Relaxed structures: Cmcm KCuO2(010) on I4/mmm Bi2O2Se(112)

3 cells of KCuO2(010) on 2 of Bi2O2Se(112), with [001] along [1-10]; the film is strained by +3.9% and +1.6% in the plane and −1.6% along its normal. The learned potential PET-MAD placed the film on the substrate, for up to three pairs of terminations. DFT then relaxed up to 6 Å on each side of the interface, with the rest of the substrate held and the rest of the film rigid, and the same atoms of each slab alone.

The interface (36 Bi, 24 Cu, 24 K, 84 O and 18 Se atoms), relaxed in r2SCAN+rVV10:
186
Lattice="5.4935 0 0 0 13.4016 0 0 0 57.6" pbc="T T F"
Bi 2.745 0.804 6.898
Bi 2.745 7.505 6.898
O 1.435 5.794 7.236
O 4.054 5.794 7.235
O 1.435 12.495 7.236
O 4.054 12.495 7.235
Se 5.486 2.231 7.259
Se 5.486 8.931 7.259
Bi 2.744 4.15 7.87
Bi 2.744 10.851 7.87
Bi 5.492 6.309 8.822
Bi 5.492 13.009 8.822
Se 2.746 1.183 9.623
O 1.396 4.517 9.641
O 4.093 4.517 9.638
Se 2.746 7.884 9.623
O 1.396 11.218 9.641
O 4.093 11.218 9.638
Bi 0.001 2.854 10.324
Bi 0.001 9.555 10.324
Bi 2.747 5.119 11.42
Bi 2.747 11.819 11.42
Se 0 0.055 12.155
O 1.373 3.405 12.155
O 4.12 3.405 12.155
Se 0 6.756 12.155
O 1.373 10.106 12.155
O 4.12 10.106 12.155
Bi 2.747 1.692 12.891
Bi 2.747 8.393 12.891
Bi 0 3.993 13.925
Bi 0 10.693 13.925
O 1.373 2.279 14.661
O 4.12 2.279 14.661
Se 2.747 5.63 14.661
O 1.373 8.98 14.661
O 4.12 8.98 14.661
Se 2.747 12.33 14.661
Bi 0 0.566 15.397
Bi 0 7.267 15.397
Bi 2.747 2.867 16.43
Bi 2.747 9.568 16.43
O 1.373 1.153 17.166
O 4.12 1.153 17.166
Se 0 4.504 17.166
O 1.373 7.854 17.166
O 4.12 7.854 17.166
Se 0 11.204 17.166
Bi 2.747 6.141 17.902
Bi 2.747 12.842 17.902
Bi 0 1.741 18.936
Bi 0 8.441 18.936
O 1.373 0.027 19.672
O 4.12 0.027 19.672
Se 2.747 3.378 19.672
O 1.373 6.728 19.672
O 4.12 6.728 19.672
Se 2.747 10.079 19.672
Bi 0 5.015 20.407
Bi 0 11.716 20.407
Bi 2.747 0.615 21.441
Bi 2.747 7.316 21.441
Se 0 2.252 22.177
O 1.373 5.602 22.177
O 4.12 5.602 22.177
Se 0 8.953 22.177
O 1.373 12.303 22.177
O 4.12 12.303 22.177
Bi 2.749 3.897 22.927
Bi 2.749 10.657 22.92
Bi 0.002 6.176 23.981
Bi 0.002 12.95 23.969
O 1.405 4.51 24.708
O 4.096 4.508 24.707
Se 2.75 7.849 24.704
O 1.404 11.262 24.714
O 4.093 11.26 24.713
Se 2.744 1.174 24.759
Bi 0.005 9.511 25.463
Bi 0.011 2.715 25.633
Bi 2.754 4.972 26.397
Bi 2.751 11.669 26.471
Se 5.492 0.158 27.02
Se 0.003 6.825 26.978
O 1.432 9.959 27.103
O 4.073 9.96 27.105
O 1.437 3.362 27.251
O 4.077 3.368 27.255
Bi 2.754 8.255 27.439
Bi 2.763 1.85 28.036
K 0.015 4.636 29.269
K 0.013 9.111 29.376
K 0.022 13.184 29.948
O 4.102 2.249 30.122
O 1.428 2.251 30.122
O 1.379 6.852 30.315
O 4.156 6.851 30.316
O 1.372 11.017 30.544
O 4.164 11.02 30.544
Cu 0.018 2.327 31.368
Cu 2.765 2.282 31.36
Cu 0.021 6.792 31.545
Cu 2.768 6.783 31.491
Cu 2.768 11.084 31.693
Cu 0.021 11.029 31.779
O 1.406 2.306 32.572
O 4.124 2.305 32.572
O 1.417 6.71 32.728
O 4.119 6.71 32.728
O 1.435 11.154 32.928
O 4.101 11.156 32.928
K 2.769 0.033 33.808
K 2.769 4.542 33.754
K 2.769 8.877 33.844
K 0.021 2.267 35.007
K 0.021 6.734 35.007
K 0.021 11.201 35.007
O 1.371 0.025 36.051
O 4.169 0.044 36.05
O 1.371 4.492 36.051
O 4.169 4.511 36.05
O 1.371 8.96 36.051
O 4.169 8.978 36.05
Cu 2.77 0.033 37.232
Cu 2.77 4.5 37.232
Cu 2.77 8.967 37.232
Cu 0.023 0.034 37.29
Cu 0.023 4.501 37.29
Cu 0.023 8.968 37.29
O 1.423 0.035 38.471
O 4.117 0.016 38.471
O 1.423 4.502 38.471
O 4.117 4.483 38.471
O 1.423 8.969 38.471
O 4.117 8.951 38.471
K 2.767 2.263 39.516
K 2.767 6.731 39.516
K 2.767 11.198 39.516
K 0.021 0.033 40.712
K 0.021 4.5 40.712
K 0.021 8.968 40.712
O 1.371 2.259 41.755
O 4.169 2.277 41.755
O 1.371 6.726 41.755
O 4.169 6.745 41.755
O 1.371 11.193 41.755
O 4.169 11.212 41.755
Cu 2.77 2.266 42.936
Cu 2.77 6.734 42.936
Cu 2.77 11.201 42.936
Cu 0.023 2.267 42.995
Cu 0.023 6.734 42.995
Cu 0.023 11.202 42.995
O 4.117 2.25 44.175
O 1.423 2.269 44.175
O 1.423 6.736 44.175
O 4.117 6.717 44.175
O 1.423 11.203 44.175
O 4.117 11.184 44.175
K 2.767 0.03 45.221
K 2.767 4.497 45.221
K 2.767 8.964 45.221
K 0.027 2.261 46.416
K 0.027 6.728 46.416
K 0.027 11.195 46.416
O 1.359 0.028 47.451
O 4.174 0.028 47.45
O 1.359 4.495 47.451
O 4.174 4.495 47.45
O 1.359 8.962 47.451
O 4.174 8.962 47.45
Cu 2.767 0.024 48.614
Cu 2.767 4.492 48.614
Cu 2.767 8.959 48.614
Cu 0.02 0.027 48.693
Cu 0.02 4.494 48.693
Cu 0.02 8.961 48.693
O 1.424 0.016 49.857
O 4.109 0.016 49.857
O 1.424 4.483 49.857
O 4.109 4.483 49.857
O 1.424 8.95 49.857
O 4.109 8.95 49.857
K 2.763 2.254 50.7
K 2.763 6.721 50.7
K 2.763 11.188 50.7

The strained slab of Cmcm KCuO2(010) alone (24 Cu, 24 K and 48 O atoms), relaxed in r2SCAN+rVV10:
96
Lattice="5.4935 0 0 0 13.4016 0 0 0 34.56" pbc="T T F"
K 0.024 0.046 6.685
K 0.024 4.513 6.685
K 0.024 8.98 6.685
O 1.364 2.28 7.531
O 4.184 2.279 7.531
O 1.364 6.747 7.531
O 4.184 6.746 7.531
O 1.364 11.214 7.531
O 4.184 11.214 7.531
Cu 2.774 2.279 8.695
Cu 2.774 6.746 8.695
Cu 2.774 11.213 8.695
Cu 0.028 2.279 8.776
Cu 0.028 6.746 8.776
Cu 0.028 11.214 8.776
O 1.436 2.279 9.939
O 4.113 2.278 9.939
O 1.436 6.747 9.939
O 4.113 6.746 9.939
O 1.436 11.214 9.939
O 4.113 11.213 9.939
K 2.775 0.046 10.978
K 2.775 4.514 10.978
K 2.775 8.981 10.978
K 0.027 2.282 12.174
K 0.027 6.749 12.174
K 0.027 11.216 12.174
O 1.376 0.04 13.217
O 4.175 0.059 13.217
O 1.376 4.507 13.217
O 4.175 4.526 13.217
O 1.376 8.974 13.217
O 4.175 8.993 13.217
Cu 2.776 0.048 14.398
Cu 2.776 4.515 14.398
Cu 2.776 8.982 14.398
Cu 0.029 0.049 14.457
Cu 0.029 4.516 14.457
Cu 0.029 8.983 14.457
O 1.428 0.05 15.637
O 4.123 0.031 15.637
O 1.428 4.517 15.637
O 4.123 4.498 15.637
O 1.428 8.984 15.637
O 4.123 8.965 15.637
K 2.773 2.278 16.683
K 2.773 6.745 16.683
K 2.773 11.213 16.683
K 0.027 0.048 17.878
K 0.027 4.515 17.878
K 0.027 8.982 17.878
O 1.376 2.274 18.922
O 4.175 2.292 18.921
O 1.376 6.741 18.922
O 4.175 6.76 18.921
O 1.376 11.208 18.922
O 4.175 11.227 18.921
Cu 2.776 2.281 20.103
Cu 2.776 6.748 20.103
Cu 2.776 11.216 20.103
Cu 0.029 2.282 20.161
Cu 0.029 6.749 20.161
Cu 0.029 11.216 20.161
O 1.428 2.283 21.342
O 4.123 2.265 21.342
O 4.123 6.732 21.342
O 1.428 6.751 21.342
O 1.428 11.218 21.342
O 4.123 11.199 21.342
K 2.773 0.045 22.388
K 2.773 4.512 22.388
K 2.773 8.979 22.388
K 0.033 2.276 23.582
K 0.033 6.743 23.582
K 0.033 11.21 23.582
O 1.365 0.043 24.617
O 4.18 0.043 24.617
O 1.365 4.51 24.617
O 4.18 4.51 24.617
O 1.365 8.977 24.617
O 4.18 8.977 24.617
Cu 2.773 0.039 25.781
Cu 2.773 4.506 25.781
Cu 2.773 8.973 25.781
Cu 0.026 0.042 25.86
Cu 0.026 4.509 25.86
Cu 0.026 8.976 25.86
O 1.43 0.031 27.023
O 4.115 0.031 27.024
O 1.43 4.498 27.023
O 4.115 4.498 27.024
O 1.43 8.965 27.023
O 4.115 8.965 27.024
K 2.768 2.268 27.866
K 2.768 6.736 27.866
K 2.768 11.203 27.866
